Relaxed structures: I4/m Ga2Te5(121) on F-43m CuI(100)

2 cells of Ga2Te5(121) on 8 of CuI(100), with [11-3] along [001]; the film is strained by +2.3% and +1.0% in the plane and −0.5% along its normal. The learned potential PET-MAD placed the film on the substrate, for up to three pairs of terminations. DFT then relaxed up to 6 Å on each side of the interface, with the rest of the substrate held and the rest of the film rigid, and the same atoms of each slab alone.

The interface (56 Cu, 28 Ga, 56 I and 70 Te atoms), relaxed in r2SCAN+rVV10:
210
Lattice="-8.4643 -8.4643 0 4.2321 -12.6964 0 0 0 56" pbc="T T F"
I -4.354 -19.117 7.388
I -4.119 -14.877 7.4
I -0.122 -14.885 7.388
I -4.354 -10.653 7.388
I 0.114 -10.645 7.4
I -4.119 -6.413 7.4
I -0.122 -6.421 7.388
I 0.114 -2.181 7.4
Cu -2.124 -18.297 8.199
Cu -6.356 -14.065 8.199
Cu 2.108 -14.065 8.199
Cu -2.124 -9.833 8.199
Cu -4.213 -17.006 8.883
Cu -4.258 -12.767 8.889
Cu 0.019 -12.774 8.883
Cu -4.213 -8.542 8.883
Cu -0.026 -8.535 8.889
Cu -4.258 -4.303 8.889
Cu 0.019 -4.31 8.883
Cu -0.026 -0.071 8.889
I -2.12 -16.936 10.544
I -6.352 -12.704 10.544
I -2.119 -12.709 10.488
I 2.112 -12.704 10.544
I -6.351 -8.477 10.488
I -2.12 -8.472 10.544
I 2.113 -8.477 10.488
I -2.119 -4.245 10.488
Cu -2.116 -14.812 12.013
Cu -6.348 -10.58 12.013
Cu -2.116 -10.58 12.013
Cu 2.116 -10.58 12.013
Cu -6.348 -6.348 12.013
Cu -2.116 -6.348 12.013
Cu 2.116 -6.348 12.013
Cu -2.116 -2.116 12.013
I -4.232 -19.045 13.509
I -4.232 -14.812 13.509
I 0 -14.812 13.509
I -4.232 -10.58 13.509
I 0 -10.58 13.509
I -4.232 -6.348 13.509
I 0 -6.348 13.509
I 0 -2.116 13.509
Cu -4.232 -16.928 15.005
Cu -4.232 -12.696 15.005
Cu 0 -12.696 15.005
Cu -4.232 -8.464 15.005
Cu 0 -8.464 15.005
Cu -4.232 -4.232 15.005
Cu 0 -4.232 15.005
Cu 0 0 15.005
I -2.116 -16.928 16.502
I -6.348 -12.696 16.502
I -2.116 -12.696 16.502
I 2.116 -12.696 16.502
I -6.348 -8.464 16.502
I -2.116 -8.464 16.502
I 2.116 -8.464 16.502
I -2.116 -4.232 16.502
Cu -2.116 -14.812 17.998
Cu -6.348 -10.58 17.998
Cu -2.116 -10.58 17.998
Cu 2.116 -10.58 17.998
Cu -6.348 -6.348 17.998
Cu -2.116 -6.348 17.998
Cu 2.116 -6.348 17.998
Cu -2.116 -2.116 17.998
I -4.232 -19.045 19.494
I -4.232 -14.812 19.494
I 0 -14.812 19.494
I -4.232 -10.58 19.494
I 0 -10.58 19.494
I -4.232 -6.348 19.494
I 0 -6.348 19.494
I 0 -2.116 19.494
Cu -4.232 -16.928 20.99
Cu -4.232 -12.696 20.99
Cu 0 -12.696 20.99
Cu -4.232 -8.464 20.99
Cu 0 -8.464 20.99
Cu -4.232 -4.232 20.99
Cu 0 -4.232 20.99
Cu 0 0 20.99
I 2.122 -12.749 22.433
I -2.107 -16.903 22.527
I -6.356 -12.712 22.494
I -2.124 -12.733 22.466
I -6.348 -8.51 22.486
I -2.138 -8.372 22.466
I 2.145 -8.402 22.452
I -2.125 -4.221 22.531
Cu 2.204 -10.587 23.817
Cu -2.211 -10.55 23.855
Cu -6.301 -14.794 24.038
Cu -6.424 -10.618 24.035
Cu -6.345 -6.377 23.951
Cu -2.061 -2.103 24.04
Cu -2.128 -14.795 24.066
Cu -2.092 -6.305 24.12
I 0.016 -10.37 25.147
I -4.25 -19.297 25.404
I -4.238 -10.734 25.431
I 0.058 -6.493 25.541
I -4.292 -6.243 25.543
I -4.218 -14.797 25.617
I 0.043 -14.626 25.558
I -0.022 -2.095 25.606
Cu -0.789 -4.327 26.503
Cu -4.36 -17.09 26.574
Cu -4.055 -8.501 26.604
Cu -0.004 -12.369 26.703
Te -2.27 -4.461 28.526
Ga 0.056 -13.641 28.781
Te -0.433 -11.053 28.85
Te -6.399 -11.631 28.889
Te -4.441 -17.971 28.96
Te -3.65 -8.966 29.037
Te -5.991 -7.327 29.112
Te -1.615 -15.533 29.196
Te -3.873 -13.821 29.234
Ga -2.059 -6.945 29.216
Te 2.592 -13.672 29.512
Te 0.507 -7.284 29.552
Ga 2.038 -11.084 29.768
Ga 0.085 -4.628 29.756
Ga -6.505 -10.812 31.344
Ga -4.487 -17.081 31.439
Te -6.979 -8.142 31.613
Te -4.871 -14.443 31.783
Te -2.805 -6.641 32.116
Te -0.675 -13.029 32.166
Te 1.819 -14.768 32.256
Te 2.083 -10.261 32.329
Te -0.254 -8.444 32.263
Te 0.017 -3.868 32.322
Te -2.141 -17.222 32.716
Te -4.216 -10.831 32.715
Ga -4.682 -8.263 33.036
Ga -2.523 -14.646 33.078
Ga -0.749 -12.096 34.612
Ga -2.865 -5.748 34.612
Te 0.851 -15.861 34.924
Te -1.264 -9.512 34.924
Te -5.492 -16.462 35.279
Te -7.608 -10.114 35.279
Te -3.028 -18.265 35.399
Te -5.144 -11.916 35.399
Te -2.655 -13.705 35.531
Te -4.771 -7.357 35.531
Te 1.578 -12.192 35.894
Te -0.538 -5.844 35.894
Ga 1.064 -9.607 36.199
Ga -1.052 -3.259 36.199
Ga -5.556 -15.574 37.773
Ga -7.672 -9.225 37.773
Te -3.956 -19.338 38.086
Te -6.072 -12.99 38.086
Te -1.834 -11.475 38.44
Te -3.951 -5.127 38.44
Te 0.629 -13.278 38.561
Te -1.487 -6.929 38.561
Te 1.002 -8.719 38.693
Te -1.115 -2.37 38.693
Te -3.23 -15.67 39.056
Te -5.346 -9.322 39.056
Ga -3.743 -13.085 39.361
Ga -5.859 -6.737 39.361
Ga -1.899 -10.587 40.935
Ga -4.015 -4.239 40.935
Te -0.299 -14.351 41.247
Te -2.415 -8.003 41.247
Te 3.939 -12.836 41.602
Te 1.823 -6.488 41.602
Te -4.178 -16.755 41.722
Te -6.294 -10.407 41.722
Te -1.69 -18.544 41.854
Te -3.806 -12.196 41.854
Te 0.427 -10.683 42.217
Te -1.689 -4.335 42.217
Ga 2.03 -14.446 42.523
Ga -0.086 -8.098 42.523
Ga 3.874 -11.948 44.097
Ga 1.758 -5.6 44.097
Te -5.06 -17.836 44.431
Te -7.176 -11.488 44.431
Te -0.812 -16.335 44.809
Te -0.586 -11.794 44.837
Te -2.928 -9.987 44.809
Te -2.702 -5.446 44.837
Te 1.992 -13.543 44.991
Te -0.124 -7.195 44.991
Te -4.383 -14.178 45.447
Te -6.499 -7.83 45.447
Ga -2.756 -17.866 45.764
Ga -4.872 -11.518 45.764
Ga -0.789 -15.61 47.413
Ga -2.906 -9.262 47.413
Te -1.239 -12.96 47.551
Te -3.355 -6.612 47.551
Te -5.457 -14.931 47.913
Ga 1.348 -13.259 47.888
Te -7.573 -8.583 47.913
Ga -0.768 -6.911 47.888
Te 2.835 -11.186 48.113
Te 0.719 -4.838 48.113
Te -2.793 -17.07 48.218
Te -4.909 -10.721 48.218
Te -0.59 -9.348 48.617
Te -2.706 -2.999 48.617

The strained slab of I4/m Ga2Te5(121) alone (28 Ga and 70 Te atoms), relaxed in r2SCAN+rVV10:
98
Lattice="-8.4643 -8.4643 0 4.2321 -12.6964 0 0 0 33.6" pbc="T T F"
Te -0.188 -10.894 6.74
Te -2.303 -4.545 6.74
Te -4.364 -17.932 7.144
Te -6.479 -11.582 7.144
Te -1.533 -15.352 7.269
Te -3.648 -9.003 7.27
Te -3.825 -13.73 7.477
Ga 0.006 -13.324 7.451
Te -5.941 -7.382 7.478
Ga -2.11 -6.975 7.451
Te 2.587 -13.609 7.813
Te 0.471 -7.26 7.812
Ga 2.121 -10.966 7.956
Ga 0.006 -4.617 7.956
Ga -4.41 -17.156 9.603
Ga -6.526 -10.806 9.602
Te -4.862 -14.496 9.94
Te -6.979 -8.147 9.94
Te -0.679 -13.015 10.379
Te -2.795 -6.667 10.379
Te 1.894 -14.776 10.506
Te -0.223 -8.429 10.504
Te 2.113 -10.233 10.557
Te -0.002 -3.884 10.557
Te -2.098 -17.203 10.942
Te -4.214 -10.854 10.941
Ga -2.536 -14.637 11.291
Ga -4.653 -8.288 11.291
Ga -0.726 -12.082 12.841
Ga -2.842 -5.734 12.841
Te 0.874 -15.846 13.153
Te -1.242 -9.498 13.153
Te -5.469 -16.448 13.508
Te -7.585 -10.1 13.508
Te -3.005 -18.25 13.628
Te -5.121 -11.902 13.628
Te -2.633 -13.691 13.76
Te -4.749 -7.343 13.76
Te 1.601 -12.178 14.123
Te -0.515 -5.83 14.123
Ga 1.087 -9.593 14.428
Ga -1.029 -3.245 14.428
Ga -5.533 -15.559 16.002
Ga -7.649 -9.211 16.002
Te -3.933 -19.324 16.315
Te -6.049 -12.976 16.315
Te -1.812 -11.461 16.669
Te -3.928 -5.113 16.669
Te 0.652 -13.263 16.79
Te -1.464 -6.915 16.79
Te 1.024 -8.704 16.922
Te -1.092 -2.356 16.922
Te -3.207 -15.655 17.285
Te -5.323 -9.307 17.285
Ga -3.72 -13.071 17.59
Ga -5.837 -6.723 17.59
Ga -1.876 -10.573 19.164
Ga -3.992 -4.224 19.164
Te -0.276 -14.337 19.476
Te -2.392 -7.989 19.476
Te 3.961 -12.822 19.831
Te 1.845 -6.474 19.831
Te -4.155 -16.741 19.951
Te -6.271 -10.393 19.951
Te -1.667 -18.53 20.083
Te -3.783 -12.182 20.083
Te 0.45 -10.669 20.446
Te -1.666 -4.32 20.446
Ga 2.053 -14.432 20.752
Ga -0.063 -8.084 20.752
Ga 3.897 -11.934 22.326
Ga 1.781 -5.586 22.326
Te -5.038 -17.822 22.66
Te -7.154 -11.473 22.66
Te -0.789 -16.321 23.038
Te -2.905 -9.972 23.038
Te -0.563 -11.78 23.066
Te -2.679 -5.432 23.066
Te 2.015 -13.529 23.22
Te -0.101 -7.181 23.22
Te -4.36 -14.164 23.676
Te -6.476 -7.816 23.676
Ga -2.734 -17.852 23.993
Ga -4.85 -11.503 23.993
Ga -0.767 -15.596 25.642
Ga -2.883 -9.248 25.642
Te -1.216 -12.946 25.78
Te -3.332 -6.598 25.78
Te -5.434 -14.917 26.142
Ga 1.371 -13.245 26.117
Te -7.55 -8.569 26.142
Ga -0.745 -6.896 26.117
Te 2.858 -11.172 26.342
Te 0.742 -4.824 26.342
Te -2.77 -17.055 26.447
Te -4.886 -10.707 26.447
Te -0.567 -9.333 26.846
Te -2.683 -2.985 26.846

The interface (56 Cu, 28 Ga, 56 I and 70 Te atoms), relaxed in r2SCAN+rVV10:
210
Lattice="-8.4643 -8.4643 0 4.2321 -12.6964 0 0 0 57.6" pbc="T T F"
I -4.248 -19.053 6.58
I -0.016 -14.821 6.58
I -4.248 -10.589 6.58
I -0.016 -6.357 6.58
Cu -4.236 -20.36 8.683
Cu -4.236 -17.736 8.678
Cu -0.004 -16.128 8.683
Cu -0.004 -13.504 8.678
Cu -4.236 -11.895 8.683
Cu -4.236 -9.272 8.678
Cu -0.004 -7.663 8.683
Cu -0.004 -5.04 8.678
I -2.121 -16.931 9.9
I -6.354 -12.699 9.9
I -2.118 -12.694 9.9
I 2.111 -12.699 9.9
I -6.351 -8.462 9.9
I -2.121 -8.467 9.9
I 2.114 -8.462 9.9
I -2.119 -4.23 9.9
Cu -6.338 -14.813 11.406
Cu -2.122 -14.814 11.402
Cu -6.355 -10.582 11.402
Cu -2.106 -10.581 11.406
Cu 2.11 -10.582 11.402
Cu -6.338 -6.349 11.406
Cu -2.122 -6.349 11.402
Cu -2.106 -2.117 11.406
I -4.232 -19.045 12.905
I -4.232 -14.812 12.905
I 0 -14.812 12.905
I -4.232 -10.58 12.905
I 0 -10.58 12.905
I -4.232 -6.348 12.905
I 0 -6.348 12.905
I 0 -2.116 12.905
Cu -4.232 -16.928 14.402
Cu -4.232 -12.696 14.402
Cu 0 -12.696 14.402
Cu -4.232 -8.464 14.402
Cu 0 -8.464 14.402
Cu -4.232 -4.232 14.402
Cu 0 -4.232 14.402
Cu 0 0 14.402
I -2.116 -16.928 15.898
I -6.348 -12.696 15.898
I -2.116 -12.696 15.898
I 2.116 -12.696 15.898
I -6.348 -8.464 15.898
I -2.116 -8.464 15.898
I 2.116 -8.464 15.898
I -2.116 -4.232 15.898
Cu -2.116 -14.812 17.394
Cu -6.348 -10.58 17.394
Cu -2.116 -10.58 17.394
Cu 2.116 -10.58 17.394
Cu -6.348 -6.348 17.394
Cu -2.116 -6.348 17.394
Cu 2.116 -6.348 17.394
Cu -2.116 -2.116 17.394
I -4.232 -19.045 18.89
I -4.232 -14.812 18.89
I 0 -14.812 18.89
I -4.232 -10.58 18.89
I 0 -10.58 18.89
I -4.232 -6.348 18.89
I 0 -6.348 18.89
I 0 -2.116 18.89
Cu -4.232 -16.928 20.387
Cu -4.232 -12.696 20.387
Cu 0 -12.696 20.387
Cu -4.232 -8.464 20.387
Cu 0 -8.464 20.387
Cu -4.232 -4.232 20.387
Cu 0 -4.232 20.387
Cu 0 0 20.387
I -2.116 -16.928 21.883
I -6.348 -12.696 21.883
I -2.116 -12.696 21.883
I 2.116 -12.696 21.883
I -6.348 -8.464 21.883
I -2.116 -8.464 21.883
I 2.116 -8.464 21.883
I -2.116 -4.232 21.883
Cu -6.297 -14.81 23.382
Cu -2.1 -14.823 23.394
Cu 2.098 -14.804 23.393
Cu -6.335 -10.586 23.378
Cu -2.159 -10.572 23.372
Cu 2.095 -10.587 23.388
Cu -2.12 -6.355 23.373
Cu -6.327 -6.344 23.389
I -4.234 -19.017 24.846
I 0.019 -6.346 24.845
I -4.214 -14.791 24.933
I 0.001 -14.818 24.93
I -4.246 -10.588 24.919
I -0.043 -10.63 24.851
I -4.21 -6.324 24.895
I 0.01 -2.085 24.871
Cu 0.751 -8.465 26.015
Cu -5.11 -16.895 26.06
Cu -5.046 -8.459 26.073
Cu -7.676 -8.435 26.077
Cu -3.359 -4.237 26.13
Cu -0.725 -4.232 26.06
Cu -3.413 -12.688 26.183
Cu -0.805 -12.714 26.171
I 2.014 -8.872 28.091
I -6.361 -8.219 28.155
I -1.973 -4.164 28.178
I -2.1 -12.585 28.275
Te -0.546 -16.743 30.875
Te 1.623 -6.073 30.87
Te 0.931 -12.454 31.284
Te -5.397 -10.322 31.336
Te -2.827 -7.486 31.363
Te -4.951 -18.136 31.537
Ga -0.827 -5.905 31.524
Ga -2.955 -16.557 31.646
Te -1.209 -9.777 31.607
Te -7.533 -7.729 31.694
Te -3.241 -13.973 31.978
Te -1.108 -3.34 32.009
Ga -0.586 -14.427 32.094
Ga -6.928 -12.277 32.157
Ga 1.7 -12.506 33.758
Ga -4.618 -10.376 33.795
Te -1.955 -10.801 34.09
Te -8.342 -8.743 34.157
Te -0.484 -6.632 34.535
Te -2.625 -17.236 34.555
Te -4.387 -14.662 34.678
Te 0.147 -14.442 34.698
Te -6.17 -12.31 34.746
Te -2.268 -4.087 34.672
Te 1.649 -10.195 35.111
Te -4.681 -8.061 35.119
Ga -4.249 -19.092 35.467
Ga -2.108 -8.482 35.455
Ga -1.694 -17.284 37.014
Ga 0.422 -6.704 37.014
Te -5.458 -15.684 37.327
Te -3.342 -5.104 37.327
Te 2.405 -13.563 37.681
Te -3.943 -11.447 37.681
Te 0.602 -11.099 37.802
Te -5.746 -8.983 37.802
Te -3.303 -19.191 37.934
Te -1.187 -8.611 37.934
Te -1.79 -14.958 38.296
Te 0.326 -4.378 38.296
Ga 0.795 -15.472 38.602
Ga -5.553 -13.355 38.602
Ga 3.293 -13.627 40.176
Ga -3.055 -11.511 40.176
Te -0.471 -12.027 40.488
Te -6.819 -9.911 40.488
Te 1.043 -7.79 40.843
Te -5.305 -5.674 40.843
Te -2.875 -15.906 40.963
Te -0.759 -5.326 40.963
Te -4.664 -13.418 41.095
Te -2.548 -2.837 41.095
Te 3.197 -11.301 41.458
Te -3.151 -9.185 41.458
Ga -0.566 -9.698 41.763
Ga -6.915 -7.582 41.763
Ga 1.932 -7.854 43.337
Ga -4.416 -5.738 43.337
Te -3.949 -16.834 43.65
Te -1.833 -6.254 43.65
Te -2.434 -12.597 44.005
Te -0.318 -2.017 44.005
Te 2.112 -12.249 44.125
Te -4.237 -10.133 44.125
Te 0.323 -9.761 44.257
Te -6.026 -7.645 44.257
Te -0.281 -16.108 44.62
Te 1.836 -5.528 44.62
Ga -4.044 -14.506 44.925
Ga -1.928 -3.925 44.925
Ga -1.546 -12.661 46.499
Ga 0.57 -2.081 46.499
Te 1.031 -13.132 46.833
Te -5.317 -11.015 46.833
Te -1.392 -17.121 47.239
Te 2.532 -8.883 47.212
Te -3.816 -6.768 47.212
Te 0.724 -6.541 47.239
Te -3.14 -14.543 47.394
Te -1.024 -3.963 47.394
Te -1.66 -10.338 47.849
Te -8.008 -8.222 47.849
Ga 1.001 -10.828 48.167
Ga -5.347 -8.712 48.167
Ga -5.208 -17.325 49.815
Ga -3.092 -6.745 49.815
Te -2.558 -17.775 49.954
Te -0.442 -7.194 49.954
Ga -2.856 -15.188 50.291
Te -2.413 -11.412 50.315
Ga -0.74 -4.607 50.291
Te -0.297 -0.831 50.315
Te -0.784 -13.7 50.516
Te -7.132 -11.584 50.516
Te 1.797 -10.864 50.62
Te -4.551 -8.748 50.62
Te -5.293 -15.009 51.019
Te -3.177 -4.429 51.019
